Relaxed structures from a DFT study of F on O's site in amorphous In-Ga-Zn oxide (In:Ga:Zn = 2:3:1)

They can include metastable forms and reference structures, such as a clean host or a free molecule. Learned potentials proposed many of the starting structures, and made any amorphous part.

A periodic cell (FGa36In24O101Zn12, charge +1), relaxed in r2SCAN:
174
Lattice="13.1329 0 0 0 13.1329 0 0 0 13.1329" pbc="T T T"
O 9.611 3.782 0.246
O 3.813 1.972 0.341
Ga 5.051 9.287 0.334
Ga 10.023 1.942 0.433
In 7.46 3.65 0.496
In 7.509 7.136 0.524
O 12.505 9.097 0.5
O 10.221 11.517 0.628
Ga 3.912 12.271 0.55
O 0.493 0.049 0.651
Ga 7.044 0.115 0.762
Ga 12.844 1.648 0.906
O 11.825 5.345 0.874
O 3.639 5.143 0.973
O 8.261 1.535 1.123
In 8.346 10.193 1.117
Zn 2.722 6.821 1.184
In 12.631 7.254 1.208
O 4.775 10.877 1.334
O 6.577 8.852 1.361
O 1.996 10.661 1.416
O 0.806 3.013 1.466
O 11.171 0.989 1.64
O 9.299 6.725 1.573
Ga 10.043 4.987 1.707
O 3.828 8.383 1.661
O 5.844 3.207 1.849
O 7.409 11.814 1.828
Ga 4.404 1.623 2.049
O 3.361 0.002 2.085
O 6.167 6.311 2.125
Ga 11.019 12.253 2.148
O 1.037 6.254 2.242
O 5.985 0.671 2.424
O 8.358 4.259 2.498
Zn 13.053 4.493 2.494
In 1.311 12.396 2.461
Ga 2.946 9.717 2.661
In 4.607 4.701 2.795
O 9.41 9.825 2.83
O 12.502 11.309 2.761
Zn 5.399 7.963 2.888
Zn 9.903 7.997 3.033
In 5.632 11.733 3.138
In 7.28 2.279 3.172
O 3.55 2.772 3.231
O 11.897 8.036 3.221
O 11.138 4.852 3.269
O 1.468 8.845 3.501
O 9.829 12.438 3.584
O 0.856 0.885 3.722
In 7.582 5.87 3.656
Ga 1.835 2.407 3.828
O 3.425 6.313 3.842
Ga 1.713 7.009 3.82
Ga 12.851 9.696 3.762
O 4.185 10.247 3.883
O 0.966 3.958 4.071
Ga 8.861 10.893 4.221
O 8.922 2.132 4.326
O 5.84 4.948 4.446
O 8.824 7.306 4.448
Zn 11.901 6.536 4.493
O 7.009 10.706 4.471
O 1.865 11.702 4.478
Ga 10.113 0.815 4.611
O 5.753 7.904 4.782
O 11.481 2.114 4.884
In 10.22 3.813 4.909
O 4.741 12.633 4.877
O 6.134 2.409 4.978
O 0.617 6.47 5.162
Ga 3.479 11.351 5.368
Ga 1.385 0.088 5.49
O 8.344 4.728 5.503
O 12.616 10.079 5.497
In 4.534 1.364 5.62
O 2.444 1.733 5.64
In 4.617 6.261 5.616
Ga 6 9.551 5.562
Ga 1.055 4.766 5.707
O 9.686 10.566 5.817
O 11.094 5.598 5.929
Ga 6.712 3.876 5.97
Zn 9.296 6.402 6.091
O 10.408 0.16 6.305
O 4.409 10.109 6.447
In 11.545 11.55 6.354
O 2.694 4.528 6.546
O 13.065 0.294 6.602
Ga 11.601 1.706 6.701
Zn 8.885 9.2 6.735
O 0.113 3.6 6.875
O 2.574 12.305 6.917
O 5.724 5.094 6.978
O 3.497 7.199 7.074
O 7.001 9.335 7.119
O 10.441 3.344 7.175
Zn 1.899 2.753 7.304
O 7.42 2.657 7.389
O 9.439 7.626 7.51
Ga 3.652 8.927 7.591
O 4.725 1.343 7.694
In 11.943 4.94 7.807
O 0.531 6.292 8.016
O 1.897 9.28 8.034
Zn 1.43 11.13 8.022
Ga 8.898 3.444 8.105
In 2.628 5.699 8.319
O 12.591 11.485 8.326
O 11.608 1.375 8.496
Ga 13.035 0.21 8.649
Ga 6.224 1.904 8.623
O 8.312 5.046 8.724
Ga 0.803 7.978 8.705
O 1.42 1.434 8.768
In 3.391 0.24 8.889
In 6.248 5.498 8.915
Ga 6.615 8.974 8.871
Ga 9.03 6.727 9.048
O 4.769 8.921 9.08
O 10.834 5.902 9.227
O 2.444 3.801 9.314
O 7.196 7.314 9.412
O 5.82 3.512 9.457
O 12.5 8.704 9.568
O 7.007 0.62 9.718
O 4.329 5.856 9.702
O 4.65 11.857 9.735
F 9.215 2.585 9.783
O 1.989 12.011 9.762
O 1.967 7.086 10.02
O 7.566 10.141 9.996
Ga 1.122 2.767 10.147
Ga 4.124 3.621 10.114
Zn 12.227 10.662 10.065
O 12.526 3.551 10.172
Ga 11.469 7.324 10.198
O 4.114 1.69 10.428
O 9.726 7.862 10.414
O 12.533 0.175 10.518
In 11.278 1.845 10.492
In 3.94 7.844 10.659
Ga 3.397 11 10.796
In 6.323 11.677 10.896
Ga 8.972 9.417 10.981
O 10.376 10.666 11.071
Ga 7.914 1.22 11.163
O 2.598 9.41 11.186
Ga 1.125 6.52 11.545
O 12.393 6.533 11.556
O 1.454 1.977 11.747
In 1.034 12.947 11.736
O 9.713 1.113 11.777
O 5.12 10.131 11.814
O 0.009 10.974 11.771
O 4.193 4.052 11.882
Zn 9.752 12.269 11.983
Ga 4.952 1.692 12.057
O 6.75 2.317 12.083
O 1.218 4.771 12.057
O 7.811 12.568 12.106
In 12.246 4.444 12.156
O 2.848 12.048 12.252
O 4.798 7.351 12.465
O 11.778 2.431 12.671
O 6.801 5.408 12.68
Ga 4.938 5.508 12.733
O 8.499 8.894 12.674
In 1.29 9.687 12.825
Zn 11.536 10.438 12.812
O 5.43 13.121 12.811
O 1.506 7.549 13.004
In 2.391 3.426 13.131

A periodic cell (FGa36In24O101Zn12, charge +1), relaxed in HSE06:
174
Lattice="13.1329 0 0 0 13.1329 0 0 0 13.1329" pbc="T T T"
O 3.843 2.016 0.345
O 9.603 3.771 0.258
Ga 5.046 9.291 0.333
Ga 10.016 1.937 0.429
In 7.465 3.652 0.507
In 7.522 7.134 0.539
O 12.498 9.061 0.457
Ga 3.922 12.273 0.548
O 10.22 11.508 0.636
O 0.496 0.055 0.652
Ga 7.038 0.119 0.773
Ga 12.838 1.647 0.893
O 11.826 5.358 0.863
O 3.659 5.153 0.984
O 8.255 1.529 1.115
In 8.338 10.191 1.125
Zn 2.72 6.822 1.175
In 12.633 7.251 1.222
O 6.576 8.849 1.34
O 4.757 10.875 1.347
O 0.786 3.029 1.419
O 1.977 10.651 1.413
O 9.313 6.721 1.549
O 11.168 0.98 1.626
Ga 10.053 4.986 1.698
O 3.829 8.386 1.66
O 7.388 11.804 1.815
O 5.867 3.215 1.869
Ga 4.403 1.622 2.049
O 3.35 0.015 2.063
O 6.185 6.322 2.135
Ga 11.018 12.255 2.15
O 1.038 6.268 2.251
O 5.981 0.671 2.439
O 8.373 4.255 2.497
Zn 13.074 4.482 2.492
In 1.313 12.4 2.455
Ga 2.949 9.723 2.65
O 12.502 11.306 2.746
In 4.61 4.702 2.799
O 9.378 9.82 2.84
Zn 5.411 7.969 2.884
Zn 9.899 7.996 3.016
In 5.632 11.729 3.141
In 7.262 2.275 3.187
O 3.552 2.784 3.208
O 11.897 8.042 3.212
O 11.145 4.834 3.259
O 1.473 8.849 3.508
In 7.587 5.839 3.644
O 9.835 12.433 3.593
O 0.884 0.887 3.724
Ga 1.723 7.017 3.826
Ga 12.858 9.703 3.76
Ga 1.871 2.397 3.861
O 3.428 6.311 3.858
O 4.181 10.256 3.876
O 0.986 3.94 4.071
Ga 8.864 10.892 4.235
O 8.906 2.119 4.319
O 5.839 4.958 4.44
O 8.819 7.273 4.409
Zn 11.912 6.517 4.467
O 7.01 10.725 4.484
O 1.866 11.707 4.467
Ga 10.093 0.809 4.625
O 5.752 7.935 4.786
O 11.45 2.109 4.895
In 10.21 3.808 4.898
O 4.742 12.622 4.877
O 6.111 2.418 4.99
O 0.619 6.453 5.149
Ga 3.471 11.347 5.361
Ga 1.39 0.082 5.493
O 8.344 4.713 5.495
O 12.6 10.102 5.483
O 2.475 1.718 5.645
In 4.646 6.294 5.606
Ga 5.995 9.574 5.574
In 4.559 1.327 5.659
Ga 1.065 4.758 5.698
O 9.687 10.574 5.832
O 11.078 5.598 5.903
Ga 6.711 3.881 5.973
Zn 9.29 6.415 6.064
O 10.409 0.152 6.311
O 4.388 10.096 6.439
In 11.546 11.553 6.368
O 13.067 0.303 6.6
O 2.677 4.507 6.567
Ga 11.584 1.705 6.708
Zn 8.865 9.241 6.782
O 0.1 3.614 6.864
O 2.572 12.3 6.906
O 5.742 5.123 6.96
O 3.501 7.188 7.066
O 6.982 9.376 7.141
O 10.436 3.348 7.171
Zn 1.881 2.749 7.303
O 7.418 2.671 7.397
O 9.395 7.63 7.494
Ga 3.644 8.912 7.588
O 4.743 1.307 7.715
In 11.937 4.967 7.757
O 0.536 6.295 8.007
O 1.894 9.269 8.035
Zn 1.448 11.127 8.032
Ga 8.901 3.454 8.11
In 2.621 5.693 8.31
O 12.601 11.495 8.328
O 11.609 1.374 8.501
Ga 13.041 0.219 8.645
Ga 6.231 1.91 8.632
O 8.301 5.045 8.739
Ga 0.797 7.973 8.703
O 1.433 1.431 8.768
In 3.405 0.238 8.917
In 6.237 5.497 8.902
Ga 6.597 8.97 8.882
Ga 9.017 6.727 9.032
O 4.753 8.914 9.086
O 10.832 5.915 9.174
O 2.436 3.809 9.333
O 5.796 3.523 9.437
O 7.181 7.308 9.391
O 12.49 8.687 9.565
O 7.025 0.638 9.721
O 4.319 5.867 9.674
F 9.233 2.598 9.78
O 4.666 11.865 9.758
O 2.018 12.006 9.764
O 1.953 7.086 10.022
O 7.564 10.12 10.011
Ga 4.115 3.629 10.121
Zn 12.225 10.649 10.064
Ga 1.128 2.754 10.154
O 12.536 3.524 10.21
Ga 11.46 7.303 10.186
O 4.125 1.699 10.44
O 9.719 7.846 10.406
O 12.564 0.193 10.515
In 11.288 1.837 10.497
In 3.914 7.826 10.647
Ga 3.417 11.001 10.819
In 6.341 11.665 10.889
Ga 8.976 9.398 10.99
O 10.37 10.657 11.074
Ga 7.915 1.223 11.175
O 2.62 9.412 11.215
Ga 1.112 6.513 11.543
O 12.388 6.492 11.52
In 1.04 12.942 11.745
O 9.714 1.104 11.769
O 1.473 1.969 11.751
O 5.128 10.169 11.836
O 0.013 10.973 11.772
O 4.182 4.089 11.875
Zn 9.735 12.257 11.993
Ga 4.964 1.696 12.062
O 6.756 2.33 12.084
O 1.225 4.774 12.075
O 7.798 12.572 12.101
In 12.273 4.426 12.175
O 2.856 12.065 12.253
O 4.783 7.357 12.445
O 11.765 2.428 12.67
O 6.801 5.415 12.711
Ga 4.942 5.522 12.741
O 8.507 8.898 12.687
O 5.433 0.009 12.836
In 1.28 9.675 12.822
Zn 11.536 10.434 12.816
O 1.498 7.542 12.996
In 2.397 3.426 13.123

A periodic cell (FGa36In24O101Zn12, charge -1), relaxed in r2SCAN:
174
Lattice="13.1329 0 0 0 13.1329 0 0 0 13.1329" pbc="T T T"
O 3.96 2.028 0.242
O 9.643 3.811 0.278
Ga 5.046 9.343 0.319
O 12.479 9.082 0.449
Ga 10.014 1.942 0.459
In 7.475 3.683 0.511
Ga 4.005 12.356 0.508
O 0.462 0.016 0.634
In 7.535 7.195 0.554
O 10.277 11.64 0.573
Ga 7.156 0.062 0.801
O 11.859 5.302 0.931
Ga 12.841 1.617 0.97
O 3.654 5.172 0.979
In 8.345 10.379 0.951
O 8.244 1.561 1.183
Zn 2.722 6.846 1.177
In 12.606 7.256 1.206
O 6.572 8.929 1.336
O 4.83 10.961 1.319
O 1.994 10.617 1.383
O 0.912 2.911 1.576
O 9.329 6.721 1.577
O 11.169 1.026 1.734
O 3.836 8.411 1.652
Ga 10.041 4.986 1.755
O 5.848 3.245 1.864
O 3.32 0.088 1.985
Ga 4.429 1.68 1.991
O 6.19 6.377 2.146
O 7.492 11.874 2.051
Ga 11.041 12.263 2.134
O 1.036 6.275 2.238
O 5.952 0.688 2.428
In 1.325 12.36 2.406
O 8.347 4.265 2.516
Zn 13.046 4.516 2.47
Ga 2.915 9.701 2.668
O 9.36 9.845 2.715
O 12.512 11.278 2.745
In 4.596 4.733 2.797
Zn 5.45 8.056 2.872
Zn 9.87 8.045 2.997
In 7.256 2.28 3.183
O 3.516 2.793 3.171
O 11.876 8.029 3.228
In 5.643 11.746 3.166
O 11.102 4.846 3.326
O 1.452 8.836 3.527
O 0.806 0.855 3.648
Ga 1.74 2.412 3.575
O 9.89 12.416 3.609
In 7.571 5.881 3.678
Ga 1.682 6.995 3.839
Ga 12.827 9.687 3.768
O 3.394 6.311 3.861
O 4.173 10.248 3.86
O 0.908 3.941 4.049
Ga 8.83 10.883 4.134
O 8.879 2.11 4.366
O 5.82 4.951 4.438
O 8.852 7.309 4.45
O 1.877 11.703 4.42
Zn 11.838 6.49 4.49
O 6.993 10.693 4.511
Ga 10.093 0.805 4.617
O 5.762 7.916 4.781
O 11.438 2.129 4.904
O 4.725 12.63 4.886
O 6.114 2.42 5.004
In 10.154 3.801 4.981
O 0.565 6.433 5.155
Ga 1.361 0.087 5.418
Ga 3.461 11.343 5.365
O 8.303 4.753 5.487
O 12.609 10.082 5.503
In 4.473 1.389 5.567
O 2.4 1.707 5.563
In 4.632 6.274 5.602
Ga 5.994 9.549 5.597
Ga 0.988 4.719 5.697
O 9.674 10.528 5.741
Ga 6.743 3.844 6.042
O 11.06 5.559 5.973
Zn 9.281 6.4 6.114
O 10.381 0.164 6.326
In 11.516 11.549 6.346
O 4.366 10.066 6.434
O 13.046 0.242 6.541
O 2.619 4.461 6.557
Ga 11.556 1.718 6.707
Zn 8.86 9.206 6.721
O 0.042 3.554 6.854
O 2.547 12.253 6.888
O 5.722 5.102 6.965
O 3.442 7.164 7.036
Zn 1.848 2.687 7.24
O 6.981 9.352 7.155
O 10.309 3.301 7.295
O 7.398 2.646 7.453
O 9.379 7.626 7.531
Ga 3.609 8.882 7.585
O 4.693 1.296 7.652
In 11.865 4.837 7.856
O 0.474 6.238 8.017
O 1.849 9.213 8.035
Zn 1.435 11.081 8.037
In 2.564 5.657 8.302
O 12.597 11.467 8.323
O 11.785 1.47 8.463
Ga 8.861 3.25 8.488
Ga 13.093 0.186 8.586
Ga 6.149 1.871 8.617
O 1.489 1.399 8.717
Ga 0.741 7.922 8.716
O 8.263 5 8.786
In 3.415 0.185 8.879
In 6.204 5.488 8.915
Ga 6.577 8.994 8.911
Ga 8.974 6.688 9.057
O 4.718 8.928 9.081
O 10.795 5.878 9.239
O 5.701 3.512 9.404
O 2.338 3.806 9.378
O 7.138 7.31 9.403
O 4.271 5.905 9.624
O 12.45 8.664 9.581
O 2.068 11.94 9.747
O 4.746 11.877 9.741
O 6.94 0.721 9.894
F 9.975 12.97 9.867
O 7.56 10.134 10.018
Ga 1.028 2.669 10.133
Ga 4.028 3.579 10.118
O 1.883 7.043 10.051
Zn 12.156 10.651 10.055
O 12.429 3.446 10.217
Ga 11.412 7.294 10.226
In 11.16 1.626 10.437
O 4.13 1.676 10.434
O 9.661 7.793 10.437
O 12.716 0.257 10.465
In 3.871 7.8 10.635
Ga 8.129 1.948 10.687
Ga 3.519 10.972 10.816
In 6.428 11.8 10.937
Ga 8.954 9.379 10.999
O 10.41 10.534 11.105
O 2.621 9.414 11.188
Ga 1.06 6.452 11.578
O 12.323 6.476 11.584
O 1.503 1.965 11.744
O 0.019 10.985 11.741
Zn 9.649 12.322 11.711
In 1.097 12.922 11.746
O 4.106 4.195 11.826
O 5.13 10.201 11.815
O 9.555 1.277 11.857
Ga 5.14 1.7 11.972
O 6.844 2.497 11.992
In 12.153 4.37 12.165
O 1.125 4.736 12.175
O 2.935 12.085 12.227
O 4.77 7.387 12.443
O 7.874 11.994 12.459
O 11.797 2.375 12.746
O 6.801 5.46 12.717
Ga 4.942 5.556 12.735
O 8.532 8.854 12.702
O 5.579 0.034 12.779
In 1.266 9.662 12.781
Zn 11.523 10.486 12.811
O 1.484 7.531 12.991
In 2.431 3.399 13.082

A periodic cell (FGa36In24O101Zn12, charge -1), relaxed in HSE06:
174
Lattice="13.1329 0 0 0 13.1329 0 0 0 13.1329" pbc="T T T"
O 3.994 2.063 0.24
O 9.635 3.804 0.29
Ga 5.042 9.35 0.326
O 12.476 9.05 0.409
Ga 10.013 1.941 0.461
In 7.479 3.686 0.522
Ga 4.011 12.358 0.501
O 0.463 0.019 0.64
In 7.544 7.197 0.567
O 10.273 11.614 0.587
Ga 7.157 0.062 0.797
O 11.867 5.321 0.924
Ga 12.836 1.611 0.989
O 3.676 5.182 0.988
In 8.347 10.379 0.96
O 8.241 1.555 1.177
Zn 2.725 6.848 1.165
In 12.614 7.261 1.223
O 6.571 8.929 1.32
O 4.809 10.963 1.332
O 1.974 10.605 1.383
O 0.916 2.904 1.574
O 9.343 6.721 1.55
O 11.162 1.006 1.731
Ga 10.047 4.989 1.744
O 3.838 8.416 1.654
O 5.869 3.253 1.882
O 3.31 0.104 1.955
Ga 4.431 1.68 1.985
O 7.468 11.866 2.033
Ga 11.031 12.254 2.143
O 1.04 6.291 2.245
O 6.21 6.391 2.156
O 5.946 0.689 2.437
In 1.327 12.359 2.4
O 8.361 4.262 2.515
Zn 13.061 4.517 2.46
Ga 2.916 9.705 2.662
O 9.332 9.842 2.733
O 12.509 11.273 2.739
In 4.594 4.729 2.802
Zn 5.463 8.061 2.873
Zn 9.864 8.042 2.981
O 3.51 2.809 3.132
In 7.24 2.269 3.191
O 11.877 8.037 3.22
In 5.645 11.744 3.167
O 11.106 4.833 3.312
Ga 1.748 2.413 3.543
O 1.458 8.84 3.536
O 0.825 0.856 3.64
O 9.883 12.41 3.62
In 7.571 5.848 3.666
Ga 1.692 7.001 3.846
Ga 12.833 9.694 3.77
O 3.396 6.308 3.877
O 4.169 10.258 3.854
O 0.917 3.931 4.044
Ga 8.835 10.877 4.161
O 8.859 2.098 4.36
O 5.814 4.963 4.432
O 8.845 7.273 4.41
O 1.881 11.712 4.405
Zn 11.848 6.476 4.468
O 6.994 10.709 4.525
Ga 10.072 0.8 4.628
O 5.759 7.944 4.79
O 11.405 2.129 4.91
O 4.731 12.619 4.885
O 6.086 2.43 5.008
In 10.14 3.799 4.961
O 0.568 6.416 5.143
Ga 1.371 0.091 5.413
Ga 3.456 11.341 5.358
O 8.3 4.736 5.48
O 12.594 10.102 5.494
In 4.492 1.354 5.605
O 2.43 1.693 5.559
In 4.656 6.301 5.594
Ga 5.989 9.571 5.61
Ga 1 4.708 5.685
O 9.676 10.539 5.77
O 11.038 5.561 5.944
Ga 6.739 3.842 6.044
Zn 9.267 6.413 6.087
O 10.388 0.16 6.328
O 4.347 10.052 6.426
In 11.525 11.559 6.358
O 13.054 0.251 6.535
O 2.602 4.443 6.577
Ga 11.542 1.725 6.71
O 0.028 3.567 6.84
Zn 8.844 9.25 6.78
O 5.742 5.126 6.949
O 2.546 12.248 6.871
O 3.448 7.15 7.031
Zn 1.828 2.673 7.222
O 6.963 9.394 7.178
O 10.308 3.307 7.294
O 7.391 2.653 7.46
O 9.338 7.626 7.517
Ga 3.603 8.867 7.582
O 4.714 1.259 7.674
In 11.854 4.869 7.8
O 0.48 6.241 8.012
O 1.848 9.203 8.035
Zn 1.452 11.079 8.034
In 2.557 5.646 8.298
O 12.61 11.481 8.326
O 11.79 1.471 8.46
Ga 8.861 3.261 8.483
Ga 13.102 0.198 8.579
Ga 6.156 1.874 8.634
O 1.502 1.4 8.714
Ga 0.741 7.916 8.719
O 8.25 4.999 8.809
In 3.429 0.187 8.908
In 6.191 5.487 8.903
Ga 6.56 8.992 8.923
Ga 8.96 6.687 9.045
O 4.703 8.919 9.084
O 10.792 5.888 9.188
O 5.679 3.52 9.386
O 2.33 3.814 9.404
O 7.122 7.305 9.385
O 4.262 5.912 9.603
O 12.442 8.646 9.575
O 2.089 11.94 9.74
O 4.754 11.881 9.766
O 6.946 0.731 9.911
F 9.996 12.963 9.87
O 7.552 10.115 10.037
Ga 1.033 2.652 10.14
Ga 4.021 3.587 10.126
O 1.875 7.041 10.057
Zn 12.157 10.633 10.05
Ga 11.405 7.272 10.212
O 12.437 3.412 10.263
In 11.17 1.626 10.429
O 4.145 1.686 10.442
O 9.656 7.78 10.428
O 12.749 0.292 10.461
In 3.851 7.79 10.629
Ga 8.142 1.953 10.695
Ga 3.519 10.975 10.829
In 6.43 11.786 10.946
Ga 8.955 9.362 11.01
O 10.404 10.523 11.104
O 2.629 9.416 11.205
O 12.325 6.434 11.543
Ga 1.053 6.444 11.58
O 1.526 1.959 11.749
O 0.021 10.987 11.74
Zn 9.643 12.315 11.708
O 4.1 4.222 11.823
O 5.127 10.223 11.836
In 1.092 12.923 11.761
O 9.58 1.279 11.851
Ga 5.162 1.704 11.971
O 6.857 2.513 11.994
In 12.183 4.356 12.184
O 1.136 4.742 12.21
O 2.931 12.096 12.227
O 4.752 7.387 12.426
O 7.871 11.999 12.454
O 6.801 5.468 12.747
Ga 4.947 5.566 12.739
O 8.535 8.858 12.715
O 5.582 0.043 12.789
O 11.798 2.389 12.787
In 1.258 9.656 12.776
Zn 11.519 10.474 12.807
O 1.479 7.529 12.985
In 2.445 3.392 13.072
